Relaxed structures: R-3m CuGaO2(01-12) on F-43m AgI(100)

5 cells of CuGaO2(01-12) on 4 of AgI(100), with [20-2-1] along [001]; the film is strained by −1.6% and −2.5% in the plane and +2.3% along its normal. The learned potential PET-MAD placed the film on the substrate, for up to three pairs of terminations. DFT then relaxed up to 6 Å on each side of the interface, with the rest of the substrate held and the rest of the film rigid, and the same atoms of each slab alone.

The interface (24 Ag, 45 Cu, 45 Ga, 24 I and 90 O atoms), relaxed in r2SCAN+rVV10:
228
Lattice="4.6049 4.6049 0 -9.2098 9.2098 0 0 0 53.76" pbc="T T F"
I -0.005 2.928 6.729
I -4.61 7.533 6.729
I -0.011 6.915 6.898
I -4.616 11.52 6.898
Ag -0.034 0.338 7.402
Ag -4.639 4.943 7.402
Ag 2.155 2.163 8.383
Ag -2.45 6.768 8.383
Ag 2.426 6.778 8.38
Ag -2.179 11.383 8.38
I -2.315 4.547 10.107
I 2.312 4.552 10.105
I -6.92 9.152 10.107
I -2.293 9.157 10.105
Ag 0 0 11.752
Ag -4.605 4.605 11.752
Ag 0 4.605 11.752
Ag -4.605 9.21 11.752
I 0 2.302 13.38
I -4.605 6.907 13.38
I 0 6.907 13.38
I -4.605 11.512 13.38
Ag -2.302 2.302 15.008
Ag 2.302 2.302 15.008
Ag -6.907 6.907 15.008
Ag -2.302 6.907 15.008
I -2.302 4.605 16.636
I 2.302 4.605 16.636
I -6.907 9.21 16.636
I -2.302 9.21 16.636
Ag 0 0 18.265
Ag -4.605 4.605 18.265
Ag 0 4.605 18.265
Ag -4.605 9.21 18.265
I -0.135 6.882 19.833
I 0.143 2.27 19.941
I -4.673 6.956 19.896
I -4.673 11.521 19.935
Ag 2.295 6.683 21.271
Ag -2.378 7.061 21.622
Ag -2.388 11.552 21.562
Ag -6.816 11.384 21.79
I -2.714 4.481 22.702
I 2.152 4.615 23.224
I -1.867 9.312 23.184
Ag -4.471 10.128 23.206
I -7.024 9.114 23.439
Ag -0.393 4.207 24.086
O -4.277 10.622 25.722
O -1.468 2.375 25.773
O -3.367 7.853 25.796
O 4.084 4.179 25.851
O -2.383 5.13 25.883
Cu 0.18 2.894 26.387
Ga -2.894 3.417 26.435
Ga 2.64 5.248 26.369
Cu -0.732 5.684 26.408
Ga -3.842 6.171 26.438
Cu -1.702 8.419 26.378
Ga -4.77 8.92 26.42
Cu -2.627 11.163 26.376
Ga -5.649 11.702 26.446
Cu -8.106 9.338 26.466
O 1.858 3.451 26.879
O 0.958 6.23 26.857
O -5.556 7.129 26.892
O -0.002 8.977 26.863
O -6.422 9.916 26.92
O -2.555 3.525 28.346
O 2.974 5.371 28.313
O -3.488 6.285 28.348
O -4.395 9.043 28.33
O -5.306 11.813 28.352
Cu 0.02 1.304 28.889
Ga 2.305 3.614 28.853
Cu -0.912 4.075 28.925
Ga -4.156 4.524 28.858
Ga 1.392 6.368 28.856
Cu -1.836 6.837 28.906
Ga -5.079 7.288 28.86
Cu -2.749 9.586 28.895
Ga -5.98 10.057 28.872
Cu -3.666 12.374 28.91
O 1.663 1.865 29.448
O 0.744 4.625 29.441
O -0.179 7.378 29.438
O -1.106 10.142 29.45
O -6.622 8.31 29.456
O 2.826 3.786 30.796
O -3.621 4.701 30.797
O 1.906 6.545 30.797
O -4.542 7.466 30.799
O -5.461 10.231 30.803
Cu -1.048 2.491 31.371
Ga 1.254 4.792 31.373
Cu -1.969 5.254 31.371
Ga -5.193 5.713 31.373
Ga 0.333 7.555 31.373
Cu -2.89 8.017 31.371
Ga -6.114 8.476 31.373
Cu -3.811 10.78 31.371
Ga -7.035 11.239 31.373
Cu -4.732 13.543 31.371
O 0.594 3.032 31.939
O -0.327 5.795 31.939
O -1.248 8.558 31.939
O -7.694 9.479 31.939
O -2.169 11.321 31.939
O 1.695 4.947 33.322
O -4.752 5.868 33.322
O 0.774 7.71 33.322
O -5.673 8.631 33.322
O -6.594 11.394 33.322
Ga 1.037 3.185 33.887
Cu -2.186 3.646 33.885
Cu 3.339 5.488 33.885
Ga 0.116 5.948 33.887
Cu -3.107 6.409 33.885
Ga -6.331 6.869 33.887
Ga -0.805 8.711 33.887
Cu -4.029 9.172 33.885
Ga -7.252 9.632 33.887
Cu -4.949 11.935 33.885
O 0.377 1.425 34.453
O -0.544 4.188 34.453
O -1.465 6.951 34.453
O -2.386 9.714 34.453
O -3.307 12.477 34.453
O 1.478 3.34 35.836
O 0.557 6.103 35.836
O -5.89 7.024 35.836
O -0.364 8.866 35.836
O -6.811 9.787 35.836
Ga 0.819 1.578 36.401
Cu 3.122 3.881 36.399
Ga -0.102 4.34 36.401
Cu -3.325 4.802 36.399
Cu 2.201 6.644 36.399
Ga -1.023 7.103 36.401
Cu -4.246 7.565 36.399
Ga -7.47 8.024 36.401
Ga -1.944 9.866 36.401
Cu -5.167 10.328 36.399
O -0.761 2.58 36.967
O -1.682 5.343 36.967
O -2.603 8.106 36.967
O -3.524 10.869 36.967
O -4.445 13.632 36.967
O 1.26 1.732 38.35
O 0.339 4.495 38.35
O -0.582 7.258 38.35
O -7.028 8.179 38.35
O -1.503 10.021 38.35
Ga -0.319 2.733 38.915
Cu 1.984 5.036 38.913
Ga -1.24 5.496 38.915
Cu -4.463 5.957 38.913
Cu 1.063 7.799 38.913
Ga -2.161 8.259 38.915
Cu -5.384 8.72 38.913
Ga -8.608 9.18 38.915
Ga -3.082 11.022 38.915
Cu -6.305 11.483 38.913
O -1.899 3.736 39.481
O 3.626 5.578 39.481
O -2.82 6.499 39.481
O -3.741 9.262 39.481
O -4.662 12.025 39.481
O 0.122 2.888 40.864
O -0.799 5.651 40.864
O -1.72 8.414 40.864
O -8.167 9.335 40.864
O -2.641 11.177 40.864
Ga -0.536 1.126 41.428
Cu 1.766 3.429 41.427
Ga -1.457 3.889 41.428
Cu 0.846 6.192 41.427
Ga -2.378 6.652 41.428
Cu -5.601 7.113 41.427
Cu -0.075 8.955 41.427
Ga -3.299 9.415 41.428
Cu -6.522 9.876 41.427
Ga -4.22 12.178 41.428
O -2.117 2.129 41.995
O 3.409 3.971 41.995
O -3.038 4.892 41.995
O -3.959 7.654 41.995
O -4.88 10.418 41.995
O -0.033 1.29 43.347
O -0.954 4.053 43.347
O -1.875 6.816 43.347
O -2.796 9.579 43.347
O -3.717 12.342 43.347
Cu 1.619 1.838 43.886
Ga -1.583 2.308 43.944
Ga 3.942 4.15 43.944
Cu 0.698 4.601 43.886
Ga -2.504 5.071 43.944
Cu -0.223 7.364 43.886
Ga -3.425 7.834 43.944
Cu -6.67 8.285 43.886
Cu -1.144 10.127 43.886
Ga -4.346 10.597 43.944
O -3.18 3.31 44.448
O 2.345 5.152 44.448
O -4.101 6.073 44.448
O -5.022 8.836 44.448
O -5.943 11.599 44.448
O -1.148 2.453 45.922
O -2.069 5.215 45.922
O -2.99 7.978 45.922
O -3.911 10.741 45.922
O -4.832 13.504 45.922
Cu 0.549 3.016 46.383
Ga -2.866 3.416 46.365
Ga 2.66 5.258 46.365
Cu -0.372 5.779 46.383
Ga -3.787 6.179 46.365
Cu -1.293 8.542 46.383
Ga -4.708 8.942 46.365
Cu -7.739 9.463 46.383
Cu -2.214 11.305 46.383
Ga -5.629 11.705 46.365
O 2.191 3.566 47.023
O -4.256 4.487 47.023
O 1.27 6.329 47.023
O -5.177 7.25 47.023
O -6.098 10.013 47.023

The strained slab of R-3m CuGaO2(01-12) alone (45 Cu, 45 Ga and 90 O atoms), relaxed in r2SCAN+rVV10:
180
Lattice="4.6049 4.6049 0 -9.2098 9.2098 0 0 0 34.56" pbc="T T F"
O -1.48 2.348 6.665
O 4.046 4.191 6.665
O -2.401 5.112 6.665
O -3.322 7.874 6.665
O -4.243 10.637 6.665
Cu 0.16 2.895 7.296
Ga -2.876 3.418 7.313
Ga 2.65 5.26 7.313
Cu -0.761 5.658 7.296
Ga -3.796 6.181 7.313
Cu -1.682 8.421 7.296
Ga -4.717 8.944 7.313
Cu -8.129 9.342 7.296
Cu -2.603 11.184 7.296
Ga -5.638 11.707 7.313
O 1.854 3.46 7.755
O 0.933 6.223 7.755
O -5.514 7.144 7.755
O 0.012 8.986 7.755
O -6.435 9.907 7.755
O -2.555 3.525 9.224
O 2.971 5.367 9.224
O -3.476 6.288 9.224
O -4.397 9.051 9.224
O -5.318 11.814 9.224
Ga 2.295 3.607 9.737
Ga -4.152 4.528 9.737
Ga 1.374 6.37 9.737
Ga -5.073 7.291 9.737
Ga -5.994 10.053 9.737
Cu 0.011 1.31 9.794
Cu -0.91 4.073 9.794
Cu -1.831 6.836 9.794
Cu -2.752 9.599 9.794
Cu -3.673 12.362 9.794
O 1.663 1.861 10.327
O 0.742 4.624 10.327
O -0.179 7.387 10.327
O -6.626 8.308 10.327
O -1.1 10.15 10.327
O 2.826 3.785 11.678
O -3.621 4.706 11.678
O 1.905 6.548 11.678
O -4.542 7.469 11.678
O -5.463 10.231 11.678
Cu -1.048 2.493 12.253
Ga 1.254 4.795 12.255
Cu -1.969 5.256 12.253
Ga -5.192 5.716 12.255
Ga 0.333 7.558 12.255
Cu -2.89 8.019 12.253
Ga -6.114 8.479 12.255
Cu -3.811 10.782 12.253
Ga -7.035 11.242 12.255
Cu -4.732 13.545 12.253
O 0.595 3.035 12.821
O -0.326 5.798 12.821
O -1.247 8.56 12.821
O -7.694 9.482 12.821
O -2.168 11.323 12.821
O 1.695 4.95 14.203
O -4.751 5.871 14.203
O 0.774 7.713 14.203
O -5.673 8.633 14.203
O -6.593 11.396 14.203
Ga 1.037 3.187 14.768
Cu -2.186 3.649 14.767
Cu 3.34 5.491 14.767
Ga 0.116 5.95 14.768
Cu -3.107 6.412 14.767
Ga -6.331 6.871 14.768
Ga -0.805 8.713 14.768
Cu -4.028 9.175 14.767
Ga -7.252 9.634 14.768
Cu -4.949 11.937 14.767
O 0.378 1.427 15.334
O -0.543 4.19 15.334
O -1.464 6.953 15.334
O -2.385 9.716 15.334
O -3.306 12.479 15.334
O 1.478 3.342 16.717
O 0.557 6.105 16.717
O -5.89 7.026 16.717
O -0.364 8.868 16.717
O -6.811 9.789 16.717
Ga 0.82 1.58 17.282
Cu 3.123 3.883 17.28
Ga -0.101 4.343 17.282
Cu -3.324 4.804 17.28
Cu 2.202 6.646 17.28
Ga -1.022 7.106 17.282
Cu -4.245 7.567 17.28
Ga -7.469 8.027 17.282
Ga -1.943 9.869 17.282
Cu -5.166 10.33 17.28
O -0.761 2.583 17.848
O -1.682 5.346 17.848
O -2.603 8.109 17.848
O -3.524 10.872 17.848
O -4.445 13.634 17.848
O 1.261 1.735 19.231
O 0.34 4.498 19.231
O -0.581 7.261 19.231
O -7.028 8.182 19.231
O -1.502 10.024 19.231
Ga -0.318 2.735 19.796
Cu 1.984 5.039 19.794
Ga -1.239 5.498 19.796
Cu -4.463 5.96 19.794
Cu 1.063 7.802 19.794
Ga -2.16 8.261 19.796
Cu -5.383 8.723 19.794
Ga -8.607 9.182 19.796
Ga -3.082 11.024 19.796
Cu -6.304 11.486 19.794
O -1.899 3.738 20.362
O 3.627 5.58 20.362
O -2.82 6.501 20.362
O -3.741 9.264 20.362
O -4.662 12.027 20.362
O 0.123 2.89 21.745
O -0.798 5.653 21.745
O -1.719 8.416 21.745
O -8.166 9.337 21.745
O -2.64 11.179 21.745
Ga -0.536 1.128 22.31
Cu 1.767 3.431 22.308
Ga -1.457 3.891 22.31
Cu 0.846 6.194 22.308
Ga -2.378 6.654 22.31
Cu -5.601 7.115 22.308
Cu -0.075 8.957 22.308
Ga -3.299 9.417 22.31
Cu -6.522 9.878 22.308
Ga -4.22 12.18 22.31
O -2.116 2.131 22.876
O 3.41 3.973 22.876
O -3.037 4.894 22.876
O -3.958 7.657 22.876
O -4.879 10.42 22.876
O -0.032 1.293 24.229
O -0.953 4.056 24.229
O -1.874 6.819 24.229
O -2.795 9.582 24.229
O -3.716 12.345 24.229
Cu 1.619 1.84 24.768
Ga -1.583 2.311 24.826
Ga 3.943 4.153 24.826
Cu 0.698 4.603 24.768
Ga -2.504 5.074 24.826
Cu -0.223 7.366 24.768
Ga -3.425 7.837 24.826
Cu -6.669 8.287 24.768
Cu -1.144 10.129 24.768
Ga -4.346 10.6 24.826
O -3.18 3.312 25.329
O 2.346 5.154 25.329
O -4.101 6.075 25.329
O -5.022 8.838 25.329
O -5.943 11.601 25.329
O -1.148 2.455 26.804
O -2.069 5.218 26.804
O -2.99 7.981 26.804
O -3.911 10.744 26.804
O -4.832 13.506 26.804
Ga -2.865 3.418 27.247
Ga 2.661 5.26 27.247
Ga -3.786 6.181 27.247
Ga -4.707 8.944 27.247
Ga -5.628 11.707 27.247
Cu 0.55 3.018 27.265
Cu -0.371 5.781 27.265
Cu -1.292 8.544 27.265
Cu -7.739 9.465 27.265
Cu -2.213 11.307 27.265
O 2.192 3.568 27.904
O -4.255 4.489 27.904
O 1.271 6.331 27.904
O -5.176 7.252 27.904
O -6.097 10.015 27.904

The interface (24 Ag, 45 Cu, 45 Ga, 24 I and 90 O atoms), relaxed in r2SCAN+rVV10:
228
Lattice="4.6049 4.6049 0 -9.2098 9.2098 0 0 0 57.6" pbc="T T F"
I -0.002 6.922 7.167
I -4.606 11.527 7.167
Ag -1.488 6.909 9.415
Ag 1.487 6.923 9.416
Ag -6.093 11.514 9.415
Ag -3.118 11.528 9.416
I -2.303 4.618 10.832
I 2.299 4.615 10.817
I -6.908 9.223 10.832
I -2.306 9.22 10.817
Ag -0.009 0.016 12.499
Ag -4.614 4.621 12.499
Ag 0.007 4.588 12.5
Ag -4.598 9.193 12.5
I 0 2.302 14.123
I -4.605 6.907 14.123
I 0 6.907 14.123
I -4.605 11.512 14.123
Ag -2.302 2.302 15.751
Ag 2.302 2.302 15.751
Ag -6.907 6.907 15.751
Ag -2.302 6.907 15.751
I -2.302 4.605 17.379
I 2.302 4.605 17.379
I -6.907 9.21 17.379
I -2.302 9.21 17.379
Ag 0 0 19.007
Ag -4.605 4.605 19.007
Ag 0 4.605 19.007
Ag -4.605 9.21 19.007
I 0 2.302 20.636
I -4.605 6.907 20.636
I 0 6.907 20.636
I -4.605 11.512 20.636
Ag -2.299 2.419 22.233
Ag -2.3 6.939 22.232
Ag 2.316 2.41 22.322
Ag -2.321 11.427 22.322
I -6.872 9.22 23.781
I 2.324 4.762 23.905
I -2.335 4.664 24.01
I -2.357 9.121 23.989
Ag -0.012 0.825 25.293
Ag -0.105 3.777 25.302
Ag -4.531 5.561 25.372
Ag -4.585 8.446 25.476
I 1.297 2.371 27.111
I -6.032 6.879 27.195
O -2.029 3.333 29.151
O 3.492 5.168 29.173
O -2.934 6.096 29.161
O -3.854 8.877 29.175
O -4.782 11.633 29.185
Cu 0.54 1.096 29.838
Ga 3.009 3.479 29.828
Cu -0.392 3.892 29.806
Ga -3.411 4.409 29.833
Ga 2.107 6.247 29.831
Cu -1.296 6.644 29.8
Ga -4.371 7.161 29.771
Cu -2.212 9.395 29.823
Cu -3.152 12.211 29.83
Ga -5.245 9.941 29.852
O 1.303 4.45 30.29
O -5.124 5.358 30.29
O 0.395 7.21 30.271
O -6.056 8.157 30.31
O -6.968 10.889 30.313
O 3.366 3.605 31.739
O -3.074 4.512 31.737
O 2.443 6.365 31.736
O -3.998 7.281 31.707
O -4.908 10.054 31.755
Cu -0.511 2.304 32.302
Ga 1.768 4.601 32.257
Cu -1.43 5.06 32.307
Ga -4.668 5.528 32.251
Ga 0.844 7.364 32.257
Cu -2.354 7.834 32.282
Ga -5.585 8.287 32.257
Cu -3.265 10.6 32.319
Ga -6.514 11.05 32.265
Cu -4.192 13.369 32.292
O 0.216 5.619 32.849
O -0.706 8.383 32.844
O 1.136 2.856 32.852
O -6.22 6.542 32.851
O -7.147 9.302 32.853
O 2.304 4.782 34.196
O -4.14 5.701 34.194
O 1.383 7.544 34.196
O -5.061 8.464 34.198
O -5.984 11.23 34.2
Cu -0.649 0.726 34.771
Ga 1.653 3.028 34.773
Cu -1.57 3.489 34.771
Ga 0.732 5.791 34.773
Cu -2.491 6.252 34.771
Ga -5.715 6.712 34.773
Ga -0.189 8.554 34.773
Cu -3.412 9.015 34.771
Ga -6.636 9.475 34.773
Cu -4.333 11.778 34.771
O 0.994 1.268 35.339
O 0.073 4.031 35.339
O -0.848 6.794 35.339
O -7.295 7.715 35.339
O -1.769 9.557 35.339
O 2.094 3.183 36.722
O 1.173 5.946 36.722
O -5.273 6.867 36.722
O 0.252 8.709 36.722
O -6.194 9.63 36.722
Cu -1.787 1.882 37.285
Ga 0.515 4.183 37.287
Cu -2.708 4.645 37.285
Ga -0.406 6.946 37.287
Cu -3.629 7.408 37.285
Ga -6.853 7.867 37.287
Ga -1.327 9.709 37.287
Cu -4.55 10.171 37.285
Ga -7.774 10.63 37.287
Cu -5.471 12.934 37.285
O -0.144 2.423 37.853
O -1.065 5.186 37.853
O -1.986 7.949 37.853
O -8.433 8.87 37.853
O -2.907 10.712 37.853
O 0.956 4.338 39.236
O 0.035 7.101 39.236
O -6.412 8.022 39.236
O -0.886 9.864 39.236
O -7.333 10.785 39.236
Ga 0.298 2.576 39.801
Cu -2.925 3.037 39.799
Cu 2.601 4.879 39.799
Ga -0.623 5.339 39.801
Cu -3.846 5.8 39.799
Ga -1.544 8.102 39.801
Cu -4.767 8.563 39.799
Ga -7.991 9.023 39.801
Ga -2.465 10.865 39.801
Cu -5.688 11.326 39.799
O -0.362 0.816 40.367
O -1.283 3.579 40.367
O -2.204 6.342 40.367
O -3.125 9.105 40.367
O -4.046 11.868 40.367
O 0.739 2.731 41.75
O -0.182 5.494 41.75
O -1.103 8.257 41.75
O -7.55 9.178 41.75
O -2.024 11.02 41.75
Ga 0.08 0.969 42.315
Cu 2.383 3.272 42.313
Ga -0.84 3.732 42.315
Cu -4.064 4.193 42.313
Cu 1.462 6.035 42.313
Ga -1.761 6.495 42.315
Cu -4.985 6.956 42.313
Ga -2.683 9.257 42.315
Cu -5.905 9.719 42.313
Ga -3.603 12.02 42.315
O -1.5 1.972 42.881
O -2.421 4.734 42.881
O -3.342 7.497 42.881
O -4.263 10.26 42.881
O -5.184 13.023 42.881
O 0.521 1.123 44.264
O -0.399 3.886 44.264
O -1.32 6.649 44.264
O -2.241 9.412 44.264
O -3.162 12.175 44.264
Ga -1.058 2.124 44.828
Cu 1.245 4.427 44.827
Ga -1.979 4.887 44.828
Cu -5.202 5.348 44.827
Cu 0.324 7.19 44.827
Ga -2.9 7.65 44.828
Cu -6.123 8.111 44.827
Ga -3.821 10.413 44.828
Cu -7.044 10.874 44.827
Ga -4.742 13.176 44.828
O -2.638 3.127 45.394
O 2.888 4.969 45.394
O -3.559 5.89 45.394
O -4.48 8.653 45.394
O -5.401 11.416 45.394
O -0.554 2.289 46.747
O -1.475 5.052 46.747
O -2.396 7.815 46.747
O -3.317 10.578 46.747
O -4.238 13.341 46.747
Cu 1.097 2.836 47.286
Ga -2.105 3.307 47.344
Ga 3.421 5.149 47.344
Cu 0.176 5.599 47.286
Ga -3.026 6.07 47.344
Cu -6.27 6.52 47.286
Cu -0.745 8.362 47.286
Ga -3.947 8.833 47.344
Cu -7.191 9.283 47.286
Ga -4.868 11.595 47.344
O 2.745 3.387 47.848
O -3.702 4.308 47.848
O 1.824 6.15 47.848
O -4.623 7.071 47.848
O -5.544 9.834 47.848
O -1.67 3.451 49.322
O 3.856 5.293 49.322
O -2.591 6.214 49.322
O -3.512 8.977 49.322
O -4.433 11.74 49.322
Cu 0.949 1.252 49.783
Ga 3.06 3.493 49.765
Cu 0.028 4.015 49.783
Ga -3.387 4.414 49.765
Ga 2.139 6.256 49.765
Cu -0.893 6.777 49.783
Ga -4.308 7.177 49.765
Cu -7.34 7.698 49.783
Cu -1.814 9.54 49.783
Ga -5.229 9.94 49.765
O 1.67 4.564 50.423
O -4.777 5.485 50.423
O 0.749 7.327 50.423
O -5.698 8.248 50.423
O -6.619 11.011 50.423
